Relaxed structures: R3m KNO3(11-20) on I-42d CuInS2(101)

4 cells of KNO3(11-20) on 3 of CuInS2(101), with [2-201] along [11-1]; the film is strained by +0.1% and −1.3% in the plane and +0.6% along its normal. The learned potential PET-MAD placed the film on the substrate, for up to three pairs of terminations. DFT then relaxed up to 6 Å on each side of the interface, with the rest of the substrate held and the rest of the film rigid, and the same atoms of each slab alone.

The interface (30 Cu, 30 In, 28 K, 28 N, 84 O and 60 S atoms), relaxed in r2SCAN+rVV10:
260
Lattice="-2.7485 6.1944 0 -13.7427 -6.1944 0 0 0 57.6" pbc="T T F"
S -12.278 -4.136 6.914
S -9.529 2.058 6.914
S -4.032 2.058 6.914
Cu -13.749 -5.532 7.551
Cu -11 0.662 7.551
Cu -5.503 0.662 7.551
Cu -13.433 -2.775 8.202
Cu -7.936 -2.775 8.202
Cu -5.187 3.42 8.202
S -12.501 -0.626 8.381
S -7.004 -0.626 8.381
S -1.507 -0.626 8.381
In -11.098 -4.754 8.962
In -8.35 1.441 8.962
In -2.853 1.441 8.962
S -15.016 -2.957 9.746
S -9.519 -2.957 9.746
S -6.77 3.237 9.746
In -10.993 -1.04 10.33
In -5.496 -1.04 10.33
In -2.747 5.154 10.33
S -12.349 -5.336 11.069
S -9.6 0.859 11.069
S -4.103 0.859 11.069
Cu -13.73 -3.565 11.552
Cu -8.233 -3.566 11.552
Cu -5.484 2.629 11.552
S -12.528 -1.709 12.164
S -7.031 -1.709 12.164
S -4.282 4.486 12.164
Cu -13.743 0.145 12.78
Cu -8.246 0.145 12.78
Cu -2.749 0.145 12.78
S -9.62 -4.267 13.252
S -6.871 1.927 13.252
S -1.374 1.927 13.252
In -10.994 -2.343 14.011
In -5.497 -2.343 14.011
In -2.749 3.852 14.011
S -14.957 -0.489 14.627
S -9.46 -0.489 14.627
S -3.963 -0.489 14.627
In -13.743 -4.83 15.243
In -10.994 1.364 15.243
In -5.497 1.364 15.243
S -12.368 -2.906 16.002
S -6.871 -2.906 16.002
S -4.123 3.289 16.002
Cu -13.743 -1.123 16.474
Cu -8.246 -1.123 16.474
Cu -2.748 -1.123 16.474
S -12.528 0.73 17.09
S -7.031 0.73 17.09
S -1.534 0.73 17.09
Cu -10.994 -3.611 17.706
Cu -8.246 2.584 17.706
Cu -2.749 2.584 17.706
S -15.117 -1.828 18.179
S -9.62 -1.828 18.179
S -4.123 -1.828 18.179
In -13.743 -6.098 18.938
In -10.994 0.097 18.938
In -5.497 0.096 18.938
S -12.209 -4.244 19.553
S -9.46 1.95 19.553
S -3.963 1.95 19.553
In -13.743 -2.391 20.169
In -8.246 -2.391 20.169
In -5.497 3.803 20.169
S -12.368 -0.467 20.928
S -6.871 -0.467 20.928
S -1.374 -0.467 20.928
Cu -10.994 -4.878 21.401
Cu -8.246 1.316 21.401
Cu -2.749 1.316 21.401
S -9.78 -3.025 22.017
S -7.031 3.17 22.017
S -1.534 3.17 22.017
Cu -10.994 -1.171 22.632
Cu -5.497 -1.171 22.632
Cu -2.749 5.023 22.632
S -15.117 0.611 23.105
S -9.62 0.611 23.105
S -4.123 0.611 23.105
In -13.743 -3.659 23.864
In -8.246 -3.659 23.864
In -5.497 2.536 23.864
S -12.209 -1.805 24.48
S -6.712 -1.805 24.48
S -3.963 4.389 24.48
In -13.743 0.048 25.096
In -8.246 0.048 25.096
In -2.749 0.048 25.096
S -9.635 -4.229 25.838
S -6.867 1.976 25.857
S -1.366 1.964 25.876
Cu -11.009 -2.444 26.338
Cu -5.466 -2.401 26.335
Cu -2.755 3.751 26.35
S -9.751 -0.61 26.95
S -15.236 -0.607 26.964
S -4.278 -0.54 26.952
Cu -11.082 1.154 27.545
Cu -13.794 -5.006 27.622
Cu -5.537 1.294 27.626
S -7.036 -3.145 27.839
S -12.351 -3.22 28.041
S -4.196 3.141 28.06
In -13.661 -1.225 28.809
In -8.196 -1.139 28.831
In -2.751 -1.055 28.876
In -7.904 2.65 29.274
S -12.062 0.518 29.503
S -6.637 0.643 29.531
S -1.215 0.709 29.544
In -10.676 -3.676 29.771
In -2.595 2.716 29.889
S -4.46 -1.664 30.585
S -9.298 -1.992 30.801
S -15.028 -1.654 30.755
O -4.314 3.868 31.502
O -11.816 -3.755 31.742
O -3.607 1.85 31.784
N -4.317 2.843 32.198
O -8.389 0.699 32.609
O -14.034 -5.494 32.847
N -11.057 -3.816 32.777
K -10.955 -0.202 32.859
O -12.987 1.467 32.897
K -2.652 -0.371 33.024
O -4.969 2.752 33.245
K -8.332 3.273 33.343
K -13.996 -2.895 33.407
O -7.545 -1.069 33.549
N -7.737 0.168 33.533
O -11.193 -2.934 33.648
N -16.18 0.001 33.681
O -2.607 4.947 33.698
O -12.679 -5.657 34.531
O -7.296 0.876 34.474
O -4.516 -0.826 34.923
O -10.374 2.056 34.898
O -12.755 -0.806 34.961
O -2.318 1.969 34.993
K -5.191 1.697 35.838
K -10.746 -4.516 35.89
O -1.682 0.114 35.932
O -9.905 0.175 35.877
N -10.052 1.412 35.931
N -4.476 -1.424 36.027
N -1.88 1.345 35.997
O -13.018 -2.648 36.084
K -7.875 -1.582 36.144
N -12.777 -1.411 36.052
O -7.282 3.516 36.058
K -2.327 4.539 36.247
O -9.918 2.022 37.021
O -12.616 -0.783 37.123
O -4.419 -0.771 37.09
O -1.684 1.964 37.07
O -12.739 -5.58 37.694
O -9.99 -2.483 37.694
O -7.242 0.614 37.694
O -4.493 3.712 37.694
O -9.708 -4.344 38.79
K -13.368 -3.115 38.787
N -9.881 -3.102 38.789
O -15.205 -1.247 38.79
O -6.959 -1.247 38.79
N -15.378 -0.005 38.789
K -10.62 -0.018 38.787
N -7.133 -0.005 38.789
K -2.374 -0.018 38.787
O -4.211 1.85 38.79
K -7.871 3.079 38.787
N -4.384 3.092 38.789
O -12.745 -5.578 39.882
O -9.997 -2.481 39.882
O -7.248 0.616 39.882
O -4.5 3.713 39.882
O -12.739 -0.934 40.43
O -4.493 -0.934 40.43
O -9.99 2.163 40.43
O -1.745 2.163 40.43
K -10.62 -4.664 41.523
O -12.456 -2.796 41.526
N -12.63 -1.554 41.525
K -7.871 -1.567 41.523
N -4.384 -1.554 41.525
O -9.708 0.302 41.526
O -1.462 0.302 41.526
N -9.881 1.543 41.525
K -5.123 1.531 41.523
N -1.636 1.543 41.525
O -6.959 3.399 41.526
K -2.374 4.628 41.523
O -12.745 -0.933 42.618
O -4.5 -0.933 42.618
O -9.997 2.165 42.618
O -1.751 2.165 42.618
O -12.739 -5.58 43.166
O -9.99 -2.483 43.166
O -7.242 0.614 43.166
O -4.493 3.712 43.166
O -9.708 -4.344 44.262
K -13.368 -3.115 44.258
N -9.881 -3.102 44.26
O -15.205 -1.247 44.262
O -6.959 -1.247 44.262
N -15.378 -0.005 44.26
K -10.62 -0.018 44.258
N -7.133 -0.005 44.26
K -2.374 -0.018 44.258
O -4.211 1.85 44.262
K -7.871 3.079 44.258
N -4.384 3.092 44.26
O -12.745 -5.578 45.353
O -9.997 -2.481 45.353
O -7.248 0.616 45.353
O -4.5 3.713 45.353
O -12.631 -0.934 45.94
O -4.386 -0.934 45.94
O -9.883 2.163 45.94
O -1.637 2.163 45.94
K -10.667 -4.663 47.017
O -12.66 -2.802 47.039
N -12.63 -1.552 47.028
K -7.919 -1.565 47.017
N -4.385 -1.552 47.028
O -9.912 0.295 47.039
O -1.666 0.295 47.039
N -9.882 1.545 47.028
K -5.17 1.532 47.017
N -1.636 1.545 47.028
O -7.163 3.392 47.039
K -2.422 4.629 47.017
O -12.652 -0.918 48.107
O -4.406 -0.918 48.107
O -9.903 2.179 48.107
O -1.658 2.179 48.107
O -12.681 -5.546 48.675
O -9.933 -2.449 48.675
O -7.184 0.648 48.675
O -4.436 3.745 48.675
N -10.226 -3.116 49.701
N -15.723 -0.019 49.701
N -7.477 -0.019 49.701
N -4.729 3.078 49.701
O -9.908 -4.319 49.769
K -13.46 -3.058 49.758
O -15.405 -1.222 49.769
O -7.159 -1.222 49.769
K -10.712 0.039 49.758
K -2.466 0.039 49.758
O -4.411 1.875 49.769
K -7.963 3.136 49.758
O -13.62 -5.672 50.627
O -10.871 -2.575 50.627
O -8.123 0.522 50.627
O -5.374 3.619 50.627

The strained slab of R3m KNO3(11-20) alone (28 K, 28 N and 84 O atoms), relaxed in r2SCAN+rVV10:
140
Lattice="-2.7485 6.1944 0 -13.7427 -6.1944 0 0 0 32" pbc="T T F"
O -13.629 -5.668 6.935
O -10.88 -2.571 6.935
O -8.132 0.527 6.935
O -5.383 3.624 6.935
O -9.915 -4.317 7.796
K -13.463 -3.054 7.782
O -15.412 -1.219 7.796
O -7.167 -1.219 7.796
K -10.714 0.043 7.782
K -2.469 0.043 7.782
O -4.418 1.878 7.797
K -7.966 3.14 7.782
N -10.224 -3.108 7.858
N -15.721 -0.011 7.858
N -7.475 -0.011 7.858
N -4.727 3.086 7.858
O -12.656 -5.527 8.872
O -9.908 -2.43 8.872
O -7.159 0.667 8.872
O -4.411 3.765 8.872
O -12.639 -0.917 9.427
O -4.394 -0.917 9.427
O -9.89 2.18 9.427
O -1.645 2.18 9.427
K -10.634 -4.656 10.518
O -12.641 -2.805 10.495
N -12.615 -1.552 10.507
K -7.886 -1.559 10.518
N -4.369 -1.552 10.507
O -9.893 0.292 10.495
O -1.647 0.292 10.495
N -9.867 1.545 10.508
K -5.137 1.538 10.518
N -1.621 1.545 10.507
O -7.144 3.389 10.495
K -2.389 4.635 10.518
O -12.611 -0.934 11.596
O -4.365 -0.933 11.596
O -9.863 2.164 11.597
O -1.617 2.164 11.597
O -12.718 -5.579 12.171
O -9.97 -2.482 12.171
O -7.221 0.615 12.171
O -4.473 3.712 12.171
O -9.687 -4.344 13.267
K -13.348 -3.115 13.264
N -9.861 -3.102 13.265
O -15.184 -1.246 13.267
O -6.939 -1.246 13.267
N -15.358 -0.005 13.265
K -10.599 -0.017 13.264
N -7.112 -0.005 13.265
K -2.354 -0.017 13.264
O -4.19 1.851 13.267
K -7.851 3.08 13.264
N -4.364 3.092 13.265
O -12.725 -5.578 14.359
O -9.976 -2.481 14.359
O -7.228 0.617 14.359
O -4.479 3.714 14.359
O -12.718 -0.934 14.907
O -4.473 -0.933 14.907
O -9.97 2.164 14.907
O -1.724 2.164 14.907
K -10.599 -4.663 15.999
O -12.436 -2.795 16.003
N -12.609 -1.553 16.001
K -7.851 -1.566 15.999
N -4.364 -1.553 16.001
O -9.687 0.302 16.003
O -1.442 0.302 16.003
N -9.861 1.544 16.001
K -5.102 1.531 15.999
N -1.615 1.544 16.001
O -6.939 3.399 16.003
K -2.354 4.628 15.999
O -12.725 -0.932 17.094
O -4.479 -0.932 17.094
O -9.976 2.165 17.094
O -1.731 2.165 17.094
O -12.718 -5.579 17.642
O -9.97 -2.482 17.642
O -7.221 0.615 17.642
O -4.473 3.712 17.642
O -9.687 -4.344 18.738
K -13.348 -3.115 18.735
N -9.861 -3.102 18.737
O -15.184 -1.246 18.738
O -6.939 -1.246 18.738
N -15.358 -0.005 18.737
K -10.599 -0.017 18.735
N -7.112 -0.005 18.737
K -2.354 -0.017 18.735
O -4.19 1.851 18.738
K -7.851 3.08 18.735
N -4.364 3.092 18.737
O -12.725 -5.578 19.83
O -9.976 -2.481 19.83
O -7.228 0.617 19.83
O -4.479 3.714 19.83
O -12.611 -0.934 20.417
O -4.365 -0.934 20.417
O -9.862 2.163 20.417
O -1.617 2.163 20.417
K -10.647 -4.662 21.494
O -12.64 -2.802 21.515
N -12.61 -1.551 21.504
K -7.898 -1.565 21.494
N -4.364 -1.551 21.504
O -9.891 0.295 21.515
O -1.646 0.295 21.515
N -9.861 1.546 21.504
K -5.15 1.532 21.494
N -1.616 1.546 21.504
O -7.143 3.392 21.515
K -2.401 4.629 21.494
O -12.631 -0.917 22.584
O -4.386 -0.917 22.584
O -9.883 2.18 22.584
O -1.637 2.18 22.584
O -12.661 -5.546 23.152
O -9.912 -2.449 23.152
O -7.164 0.649 23.152
O -4.415 3.746 23.152
O -9.887 -4.318 24.246
K -13.44 -3.058 24.234
N -10.205 -3.116 24.178
O -15.384 -1.221 24.246
O -7.139 -1.221 24.246
N -15.702 -0.018 24.178
K -10.691 0.04 24.234
N -7.457 -0.018 24.178
K -2.446 0.04 24.234
O -4.39 1.876 24.246
K -7.943 3.137 24.234
N -4.708 3.079 24.178
O -13.599 -5.671 25.103
O -10.851 -2.574 25.103
O -8.102 0.523 25.103
O -5.353 3.62 25.103
